Relaxed structures: Fm-3m Al(111) on Cmcm La3TaO7(110)

14 cells of Al(111) on 2 of La3TaO7(110), with [2-31] along [001]; the film is strained by +4.5% and +4.1% in the plane and −3.2% along its normal. The learned potential PET-MAD placed the film on the substrate, for up to three pairs of terminations. DFT then relaxed up to 6 Å on each side of the interface, with the rest of the substrate held and the rest of the film rigid, and the same atoms of each slab alone.

The interface (Al84La36O84Ta12), relaxed in r2SCAN+rVV10:
216
Lattice="0 7.7489 0 -13.4709 0 0 0 0 48" pbc="T T F"
O -11.168 1.428 7.394
O -4.432 1.428 7.394
La -12.294 0.002 8.402
La -5.559 0.002 8.402
La -9.464 2.03 8.654
La -2.728 2.03 8.654
O -7.25 1.352 9.035
O -0.514 1.352 9.035
O -10.121 7.594 9.437
O -3.386 7.594 9.437
O -9.819 4.165 9.546
O -3.084 4.165 9.546
O -10.868 1.977 10.868
O -4.133 1.977 10.868
O -12.438 7.422 10.899
O -5.702 7.422 10.899
O -12.45 4.251 11.063
O -5.714 4.251 11.063
La -7.663 5.769 11.088
La -0.927 5.769 11.088
Ta -10.497 0.011 11.343
Ta -3.762 0.011 11.343
Ta -10.549 3.9 11.294
Ta -3.813 3.9 11.294
La -6.824 1.972 11.353
La -0.088 1.972 11.353
O -8.585 0.261 11.741
O -1.85 0.261 11.741
O -10.226 5.852 11.739
O -3.49 5.852 11.739
O -8.544 3.628 11.802
O -1.809 3.628 11.802
O -10.893 0.291 13.245
O -4.158 0.291 13.245
O -10.804 3.633 13.268
O -4.069 3.633 13.268
O -7.34 5.842 13.294
O -0.605 5.842 13.294
O -7.106 1.937 13.708
O -0.371 1.937 13.708
La -11.779 5.812 13.903
La -5.043 5.812 13.903
La -8.416 0 14.359
La -1.681 0 14.359
La -8.416 3.875 14.359
La -1.681 3.875 14.359
La -11.789 1.937 14.815
La -5.054 1.937 14.815
O -9.726 5.812 15.01
O -2.991 5.812 15.01
O -9.511 1.937 15.329
O -2.776 1.937 15.329
O -12.675 4.141 15.545
O -5.939 4.141 15.545
O -12.675 7.482 15.545
O -5.939 7.482 15.545
O -13.321 1.937 17.076
O -6.585 1.937 17.076
O -8.247 4.141 17.1
O -1.511 4.141 17.1
O -8.247 7.482 17.1
O -1.511 7.482 17.1
La -10.105 5.812 17.314
La -3.369 5.812 17.314
Ta -13.048 0 17.481
Ta -6.312 0 17.481
Ta -13.048 3.875 17.481
Ta -6.312 3.875 17.481
La -9.255 1.937 17.647
La -2.52 1.937 17.647
O -11.113 0.267 17.862
O -4.378 0.267 17.862
O -11.113 3.608 17.862
O -4.378 3.608 17.862
O -12.775 5.812 17.886
O -6.039 5.812 17.886
O -13.421 0.267 19.417
O -6.685 0.267 19.417
O -13.421 3.608 19.417
O -6.685 3.608 19.417
O -9.849 5.812 19.632
O -3.113 5.812 19.632
O -9.633 1.937 19.951
O -2.898 1.937 19.951
La -7.571 5.812 20.146
La -0.835 5.812 20.146
La -10.944 0 20.602
La -4.208 0 20.602
La -10.944 3.875 20.602
La -4.208 3.875 20.602
La -7.581 1.937 21.059
La -0.846 1.937 21.059
O -12.3 5.756 21.296
O -5.551 5.753 21.298
O -12.024 1.968 21.673
O -5.281 1.976 21.672
O -8.565 7.514 21.684
O -1.832 7.52 21.693
O -8.454 4.179 21.768
O -1.687 4.181 21.809
O -10.834 7.471 23.066
O -4.095 7.49 23.075
O -9.132 1.973 23.26
O -2.396 1.976 23.308
O -10.78 4.109 23.297
O -4.025 4.102 23.321
La -12.585 5.813 23.596
La -5.839 5.828 23.597
Ta -8.826 7.737 23.642
Ta -8.877 3.876 23.662
Ta -2.132 3.879 23.686
Ta -2.091 7.735 23.654
O -6.936 0.366 23.892
O -0.2 0.359 23.899
La -11.675 1.806 23.89
La -4.957 1.823 23.888
O -6.921 3.523 24.123
O -8.478 5.856 24.076
O -1.733 5.856 24.08
O -0.179 3.493 24.165
O -9.73 0.263 25.327
O -2.979 0.235 25.36
O -9.191 3.833 25.606
O -2.391 3.892 25.671
O -12.216 5.317 25.92
O -5.35 5.318 25.866
La -10.024 5.979 26.378
La -3.291 5.991 26.435
La -6.997 3.869 26.54
La -0.237 3.796 26.554
O -8.072 5.537 27.604
O -1.431 5.37 28.111
Al -0.439 6.446 29.282
Al -11.958 0.93 29.37
Al -1.327 1.557 29.434
Al -4.243 2.279 29.424
Al -2.213 4.302 29.435
Al -8.051 5.571 29.359
Al -6.174 0.056 29.52
Al -9.071 0.554 29.527
Al -9.967 3.238 29.522
Al -5.077 4.99 29.515
Al -7.085 2.716 29.644
Al -11.089 5.945 29.584
Al -3.416 7.371 29.605
Al -12.71 3.629 29.704
Al -10.353 1.606 31.746
Al -2.612 2.681 31.742
Al -0.7 4.927 31.707
Al -3.523 5.501 31.729
Al -6.474 6.058 31.718
Al -9.342 6.597 31.728
Al -12.256 7.144 31.745
Al -1.635 7.653 31.707
Al -4.589 0.573 31.802
Al -7.452 1.092 31.796
Al -13.233 2.05 31.771
Al -5.438 3.322 31.764
Al -8.379 3.902 31.752
Al -11.23 4.358 31.822
Al -0.06 0.529 34.017
Al -2.947 1.082 34.017
Al -5.834 1.636 34.017
Al -8.72 2.189 34.017
Al -11.607 2.743 34.017
Al -1.023 3.296 34.017
Al -3.909 3.85 34.017
Al -6.796 4.403 34.017
Al -9.682 4.957 34.017
Al -12.569 5.51 34.017
Al -1.985 6.064 34.017
Al -4.871 6.617 34.017
Al -7.758 7.171 34.017
Al -10.645 7.724 34.017
Al -9.041 0.529 36.24
Al -11.928 1.082 36.24
Al -1.343 1.636 36.24
Al -4.23 2.189 36.24
Al -7.117 2.743 36.24
Al -10.003 3.296 36.24
Al -12.89 3.85 36.24
Al -2.305 4.403 36.24
Al -5.192 4.957 36.24
Al -8.079 5.51 36.24
Al -10.965 6.064 36.24
Al -0.381 6.617 36.24
Al -3.268 7.171 36.24
Al -6.154 7.724 36.24
Al -4.55 0.53 38.456
Al -7.436 1.083 38.456
Al -10.323 1.637 38.456
Al -13.209 2.19 38.456
Al -2.625 2.744 38.456
Al -5.512 3.297 38.456
Al -8.398 3.851 38.456
Al -11.285 4.404 38.456
Al -0.701 4.958 38.456
Al -3.587 5.511 38.456
Al -6.474 6.065 38.456
Al -9.361 6.618 38.456
Al -12.247 7.172 38.456
Al -1.663 7.725 38.456
Al -0.063 0.534 40.713
Al -2.949 1.087 40.713
Al -5.836 1.641 40.713
Al -8.723 2.194 40.713
Al -11.609 2.748 40.713
Al -1.025 3.301 40.713
Al -3.911 3.855 40.713
Al -6.798 4.408 40.713
Al -9.685 4.962 40.713
Al -12.571 5.515 40.713
Al -1.987 6.069 40.713
Al -4.874 6.622 40.713
Al -7.76 7.176 40.713
Al -10.647 7.729 40.713

The strained slab of Fm-3m Al(111) alone (Al84), relaxed in r2SCAN+rVV10:
84
Lattice="0 7.7489 0 -13.4709 0 0 0 0 25.6" pbc="T T F"
Al -9.027 0.474 7.207
Al -11.914 1.027 7.207
Al -1.329 1.581 7.207
Al -4.216 2.134 7.207
Al -7.102 2.688 7.207
Al -9.989 3.241 7.207
Al -12.876 3.794 7.207
Al -2.291 4.348 7.207
Al -5.178 4.901 7.207
Al -8.065 5.455 7.207
Al -10.951 6.008 7.207
Al -0.367 6.562 7.207
Al -3.254 7.115 7.207
Al -6.14 7.669 7.207
Al -4.535 0.486 9.45
Al -7.421 1.04 9.45
Al -10.308 1.593 9.45
Al -13.194 2.147 9.45
Al -2.61 2.7 9.45
Al -5.497 3.254 9.45
Al -8.384 3.807 9.45
Al -11.27 4.361 9.45
Al -0.686 4.915 9.45
Al -3.572 5.468 9.45
Al -6.459 6.021 9.45
Al -9.345 6.575 9.45
Al -12.232 7.128 9.45
Al -1.648 7.682 9.45
Al -0.05 0.494 11.687
Al -2.936 1.048 11.687
Al -5.823 1.601 11.687
Al -8.71 2.155 11.687
Al -11.596 2.708 11.687
Al -1.012 3.262 11.687
Al -3.899 3.815 11.687
Al -6.785 4.369 11.687
Al -9.672 4.922 11.687
Al -12.559 5.476 11.687
Al -1.974 6.029 11.687
Al -4.861 6.583 11.687
Al -7.747 7.136 11.687
Al -10.634 7.69 11.687
Al -9.03 0.494 13.911
Al -11.917 1.048 13.911
Al -1.333 1.601 13.911
Al -4.219 2.155 13.911
Al -7.106 2.708 13.911
Al -9.993 3.262 13.911
Al -12.879 3.815 13.911
Al -2.295 4.369 13.911
Al -5.181 4.922 13.911
Al -8.068 5.476 13.911
Al -10.955 6.029 13.911
Al -0.37 6.583 13.911
Al -3.257 7.136 13.911
Al -6.144 7.69 13.911
Al -4.539 0.495 16.126
Al -7.425 1.049 16.126
Al -10.312 1.602 16.126
Al -13.199 2.156 16.126
Al -2.615 2.709 16.126
Al -5.501 3.263 16.126
Al -8.388 3.816 16.126
Al -11.274 4.37 16.126
Al -0.69 4.923 16.126
Al -3.577 5.477 16.126
Al -6.463 6.03 16.126
Al -9.35 6.584 16.126
Al -12.237 7.137 16.126
Al -1.652 7.691 16.126
Al -0.052 0.499 18.384
Al -2.939 1.053 18.384
Al -5.825 1.606 18.384
Al -8.712 2.16 18.384
Al -11.598 2.713 18.384
Al -1.014 3.267 18.384
Al -3.901 3.82 18.384
Al -6.787 4.374 18.384
Al -9.674 4.927 18.384
Al -12.561 5.481 18.384
Al -1.976 6.034 18.384
Al -4.863 6.588 18.384
Al -7.75 7.141 18.384
Al -10.636 7.695 18.384

The interface (Al84La36O84Ta12), relaxed in r2SCAN+rVV10:
216
Lattice="0 7.7489 0 -13.4709 0 0 0 0 46.08" pbc="T T F"
La -12.542 7.46 7.079
La -5.806 7.46 7.079
O -7.102 5.897 7.368
O -0.366 5.897 7.368
O -7.123 1.553 7.57
O -0.387 1.553 7.57
La -9.271 2.221 7.613
La -2.535 2.221 7.613
O -10.286 0.122 7.88
O -3.55 0.122 7.88
O -10.578 4.067 7.948
O -3.842 4.067 7.948
O -12.449 7.399 9.5
O -5.714 7.399 9.5
O -10.97 1.979 9.621
O -4.234 1.979 9.621
La -7.648 5.717 9.553
La -0.913 5.717 9.553
O -8.654 3.411 9.673
O -1.919 3.411 9.673
Ta -10.69 3.961 9.843
Ta -3.955 3.961 9.843
Ta -10.513 0.047 9.88
Ta -3.777 0.047 9.88
La -6.746 1.91 9.961
La -0.011 1.91 9.961
O -8.613 0.313 10.149
O -1.878 0.313 10.149
O -12.562 4.203 10.078
O -5.826 4.203 10.078
O -10.191 5.848 10.173
O -3.456 5.848 10.173
O -10.864 0.252 11.799
O -4.128 0.252 11.799
O -10.579 3.675 11.852
O -3.843 3.675 11.852
O -7.368 5.85 11.951
O -0.632 5.85 11.951
O -7.106 1.937 12.298
O -0.371 1.937 12.298
La -11.779 5.812 12.492
La -5.043 5.812 12.492
La -8.416 0 12.949
La -1.681 0 12.949
La -8.416 3.875 12.949
La -1.681 3.875 12.949
La -11.789 1.937 13.405
La -5.054 1.937 13.405
O -9.726 5.812 13.599
O -2.991 5.812 13.599
O -9.511 1.937 13.919
O -2.776 1.937 13.919
O -12.675 4.141 14.134
O -5.939 4.141 14.134
O -12.675 7.482 14.134
O -5.939 7.482 14.134
O -13.321 1.937 15.665
O -6.585 1.937 15.665
O -8.247 4.141 15.689
O -1.511 4.141 15.689
O -8.247 7.482 15.689
O -1.511 7.482 15.689
La -10.105 5.812 15.904
La -3.369 5.812 15.904
Ta -13.048 0 16.07
Ta -6.312 0 16.07
Ta -13.048 3.875 16.07
Ta -6.312 3.875 16.07
La -9.255 1.937 16.236
La -2.52 1.937 16.236
O -11.113 0.267 16.451
O -4.378 0.267 16.451
O -11.113 3.608 16.451
O -4.378 3.608 16.451
O -12.775 5.812 16.475
O -6.039 5.812 16.475
O -13.421 0.267 18.006
O -6.685 0.267 18.006
O -13.421 3.608 18.006
O -6.685 3.608 18.006
O -9.849 5.812 18.222
O -3.113 5.812 18.222
O -9.633 1.937 18.541
O -2.898 1.937 18.541
La -7.571 5.812 18.736
La -0.835 5.812 18.736
La -10.944 0 19.192
La -4.208 0 19.192
La -10.944 3.875 19.192
La -4.208 3.875 19.192
La -7.581 1.937 19.648
La -0.846 1.937 19.648
O -12.288 5.761 19.876
O -5.55 5.773 19.861
O -12.016 1.979 20.265
O -5.292 1.984 20.254
O -8.598 7.509 20.271
O -1.873 7.516 20.25
O -8.48 4.179 20.375
O -1.748 4.183 20.355
O -4.092 7.461 21.748
O -10.829 7.447 21.751
O -9.155 1.977 21.898
O -2.429 1.983 21.875
O -10.777 4.15 21.992
O -4.052 4.153 21.95
La -12.63 5.833 22.147
La -5.881 5.866 22.127
Ta -2.093 0.005 22.217
Ta -2.167 3.886 22.229
Ta -8.825 7.741 22.238
Ta -8.891 3.873 22.252
O -6.941 0.371 22.406
O -0.202 0.356 22.367
La -11.703 1.783 22.596
La -4.971 1.823 22.59
O -1.753 5.859 22.648
O -0.195 3.52 22.663
O -6.911 3.555 22.691
O -8.477 5.854 22.674
O -9.601 0.221 23.997
O -2.825 0.247 23.992
O -2.399 3.871 24.222
O -9.122 3.866 24.251
O -12.227 5.406 24.485
O -5.445 5.562 24.466
La -10.1 5.93 24.827
La -3.307 5.97 24.841
La -0.208 3.686 25.008
La -6.893 3.877 25.021
O -12.297 1.828 25.147
O -5.288 2.206 25.086
Al -4.764 1.9 26.7
Al -11.963 1.364 26.783
Al -9.248 0.691 27.881
Al -1.384 1.804 27.934
Al -10.081 3.433 27.899
Al -2.35 4.529 27.925
Al -8.233 5.606 27.912
Al -0.573 6.756 27.858
Al -3.438 7.498 27.942
Al -6.366 7.706 27.934
Al -5.218 5.002 27.962
Al -11.212 6.417 27.987
Al -7.184 2.746 28.101
Al -12.849 3.997 28.127
Al -0.093 0.688 30.121
Al -10.742 0.159 30.188
Al -3.031 1.263 30.164
Al -5.834 1.722 30.186
Al -8.84 2.316 30.203
Al -11.664 2.831 30.22
Al -1.117 3.434 30.191
Al -3.977 3.956 30.179
Al -6.871 4.539 30.185
Al -9.795 5.098 30.163
Al -12.683 5.721 30.211
Al -2.076 6.211 30.16
Al -4.958 6.754 30.167
Al -7.883 7.287 30.182
Al -1.742 0.105 32.429
Al -4.629 0.658 32.429
Al -7.516 1.212 32.429
Al -10.402 1.765 32.429
Al -13.289 2.319 32.429
Al -2.705 2.872 32.429
Al -5.591 3.426 32.429
Al -8.478 3.979 32.429
Al -11.365 4.533 32.429
Al -0.78 5.086 32.429
Al -3.667 5.64 32.429
Al -6.554 6.193 32.429
Al -9.44 6.747 32.429
Al -12.327 7.3 32.429
Al -6.233 0.105 34.653
Al -9.119 0.658 34.653
Al -12.006 1.212 34.653
Al -1.422 1.765 34.653
Al -4.308 2.319 34.653
Al -7.195 2.872 34.653
Al -10.082 3.426 34.653
Al -12.968 3.979 34.653
Al -2.384 4.533 34.653
Al -5.271 5.086 34.653
Al -8.157 5.64 34.653
Al -11.044 6.193 34.653
Al -0.46 6.747 34.653
Al -3.346 7.3 34.653
Al -10.724 0.104 36.868
Al -0.14 0.657 36.868
Al -3.027 1.211 36.868
Al -5.913 1.764 36.868
Al -8.8 2.318 36.868
Al -11.686 2.871 36.868
Al -1.102 3.425 36.868
Al -3.989 3.978 36.868
Al -6.875 4.532 36.868
Al -9.762 5.085 36.868
Al -12.649 5.639 36.868
Al -2.064 6.192 36.868
Al -4.951 6.746 36.868
Al -7.838 7.299 36.868
Al -1.74 0.1 39.126
Al -4.627 0.654 39.126
Al -7.513 1.207 39.126
Al -10.4 1.761 39.126
Al -13.287 2.314 39.126
Al -2.703 2.868 39.126
Al -5.589 3.421 39.126
Al -8.476 3.975 39.126
Al -11.362 4.528 39.126
Al -0.778 5.082 39.126
Al -3.665 5.635 39.126
Al -6.551 6.189 39.126
Al -9.438 6.742 39.126
Al -12.325 7.296 39.126

The interface (Al84La36O84Ta12), relaxed in r2SCAN+rVV10:
216
Lattice="0 7.7489 0 -13.4709 0 0 0 0 48" pbc="T T F"
O -11.256 6.614 6.989
O -4.521 6.614 6.989
La -9.476 5.746 7.917
La -2.741 5.746 7.917
La -12.337 7.738 8.402
La -5.601 7.738 8.402
O -7.397 6.452 8.628
O -0.661 6.452 8.628
O -10.229 7.333 9.446
O -3.493 7.333 9.446
O -9.849 4.261 9.543
O -3.114 4.261 9.543
O -11 1.951 10.942
O -4.265 1.951 10.942
O -12.527 7.537 10.914
O -5.792 7.537 10.914
La -7.606 5.791 11.032
La -0.87 5.791 11.032
O -12.48 4.189 11.089
O -5.745 4.189 11.089
Ta -10.531 0.029 11.34
Ta -3.796 0.029 11.34
Ta -10.561 3.84 11.298
Ta -3.826 3.84 11.298
La -6.874 2.006 11.474
La -0.139 2.006 11.474
O -8.619 0.316 11.675
O -1.884 0.316 11.675
O -8.582 3.607 11.816
O -1.847 3.607 11.816
O -10.322 5.845 11.767
O -3.586 5.845 11.767
O -10.881 0.274 13.259
O -4.146 0.274 13.259
O -10.819 3.614 13.274
O -4.083 3.614 13.274
O -7.341 5.863 13.341
O -0.605 5.863 13.341
O -7.106 1.937 13.718
O -0.371 1.937 13.718
La -11.779 5.812 13.912
La -5.043 5.812 13.912
La -8.416 0 14.369
La -1.681 0 14.369
La -8.416 3.875 14.369
La -1.681 3.875 14.369
La -11.789 1.937 14.825
La -5.054 1.937 14.825
O -9.726 5.812 15.02
O -2.991 5.812 15.02
O -9.511 1.937 15.339
O -2.776 1.937 15.339
O -12.675 4.141 15.554
O -5.939 4.141 15.554
O -12.675 7.482 15.554
O -5.939 7.482 15.554
O -13.321 1.937 17.085
O -6.585 1.937 17.085
O -8.247 4.141 17.109
O -1.511 4.141 17.109
O -8.247 7.482 17.109
O -1.511 7.482 17.109
La -10.105 5.812 17.324
La -3.369 5.812 17.324
Ta -13.048 0 17.49
Ta -6.312 0 17.49
Ta -13.048 3.875 17.49
Ta -6.312 3.875 17.49
La -9.255 1.937 17.657
La -2.52 1.937 17.657
O -11.113 0.267 17.871
O -4.378 0.267 17.871
O -11.113 3.608 17.871
O -4.378 3.608 17.871
O -12.775 5.812 17.895
O -6.039 5.812 17.895
O -13.421 0.267 19.427
O -6.685 0.267 19.427
O -13.421 3.608 19.427
O -6.685 3.608 19.427
O -9.849 5.812 19.642
O -3.113 5.812 19.642
O -9.633 1.937 19.961
O -2.898 1.937 19.961
La -7.571 5.812 20.156
La -0.835 5.812 20.156
La -10.944 0 20.612
La -4.208 0 20.612
La -10.944 3.875 20.612
La -4.208 3.875 20.612
La -7.581 1.937 21.068
La -0.846 1.937 21.068
O -12.308 5.758 21.397
O -5.582 5.769 21.382
O -12.011 2.015 21.61
O -5.291 2.011 21.618
O -8.555 7.488 21.698
O -1.817 7.486 21.683
O -1.736 4.141 21.774
O -8.453 4.151 21.819
O -10.783 7.487 23.078
O -4.053 7.492 23.054
O -2.295 1.966 23.233
O -9.019 1.977 23.264
O -3.984 4.163 23.411
O -10.696 4.167 23.497
La -12.456 5.879 23.601
La -5.71 5.893 23.586
Ta -2.071 7.685 23.638
Ta -8.793 3.877 23.728
Ta -2.076 3.879 23.699
Ta -8.803 7.68 23.657
O -6.9 0.323 23.874
O -0.167 0.316 23.877
La -11.717 1.877 23.919
La -4.977 1.886 23.923
O -8.395 5.83 24.095
O -1.66 5.824 24.058
O -6.79 3.717 24.203
O -0.081 3.68 24.155
O -9.686 0.377 25.342
O -2.977 0.355 25.311
O -2.324 3.394 25.634
O -8.964 3.376 25.715
O -11.935 2.431 26.265
O -5.307 2.372 26.307
La -0.214 3.734 26.616
La -6.9 3.775 26.637
La -9.983 1.711 27.066
La -3.234 1.676 27.056
O -1.166 2.263 28.025
O -7.939 2.433 28.499
Al -6.926 1.359 29.663
Al -1.017 2.265 29.771
Al -8.648 3.535 29.829
Al -7.754 6.268 29.82
Al -4.909 6.923 29.836
Al -12.59 0.026 29.937
Al -2.951 4.579 29.945
Al -0.036 5.087 29.95
Al -10.662 5.534 29.854
Al -11.575 2.848 29.973
Al -5.697 4.206 29.986
Al -2.03 7.254 29.953
Al -9.837 0.421 30.115
Al -4.118 1.884 30.14
Al -8.057 0.148 32.15
Al -7.121 2.885 32.079
Al -1.34 3.92 32.145
Al -5.245 0.636 32.216
Al -2.297 1.22 32.16
Al -12.927 1.741 32.156
Al -9.952 2.324 32.159
Al -4.241 3.51 32.247
Al -11.907 4.493 32.174
Al -9.041 5.134 32.153
Al -6.199 5.723 32.164
Al -3.301 6.209 32.172
Al -0.414 6.689 32.19
Al -11.047 7.22 32.245
Al -3.618 0.081 34.437
Al -0.732 0.634 34.437
Al -11.316 1.188 34.437
Al -8.429 1.741 34.437
Al -5.543 2.295 34.437
Al -2.656 2.848 34.437
Al -13.241 3.402 34.437
Al -10.354 3.955 34.437
Al -7.467 4.509 34.437
Al -4.581 5.062 34.437
Al -1.694 5.616 34.437
Al -12.278 6.169 34.437
Al -9.392 6.723 34.437
Al -6.505 7.276 34.437
Al -12.599 0.081 36.661
Al -9.713 0.634 36.661
Al -6.826 1.188 36.661
Al -3.939 1.741 36.661
Al -1.053 2.295 36.661
Al -11.637 2.848 36.661
Al -8.75 3.402 36.661
Al -5.864 3.955 36.661
Al -2.977 4.509 36.661
Al -0.09 5.062 36.661
Al -10.675 5.616 36.661
Al -7.788 6.169 36.661
Al -4.901 6.723 36.661
Al -2.015 7.276 36.661
Al -8.108 0.08 38.876
Al -5.221 0.633 38.876
Al -2.334 1.187 38.876
Al -12.919 1.74 38.876
Al -10.032 2.294 38.876
Al -7.145 2.847 38.876
Al -4.259 3.401 38.876
Al -1.372 3.954 38.876
Al -11.957 4.508 38.876
Al -9.07 5.061 38.876
Al -6.183 5.615 38.876
Al -3.297 6.168 38.876
Al -0.41 6.722 38.876
Al -10.994 7.275 38.876
Al -3.621 0.076 41.133
Al -0.734 0.629 41.133
Al -11.318 1.183 41.133
Al -8.432 1.736 41.133
Al -5.545 2.29 41.133
Al -2.659 2.843 41.133
Al -13.243 3.397 41.133
Al -10.356 3.95 41.133
Al -7.47 4.504 41.133
Al -4.583 5.057 41.133
Al -1.696 5.611 41.133
Al -12.281 6.164 41.133
Al -9.394 6.718 41.133
Al -6.507 7.271 41.133
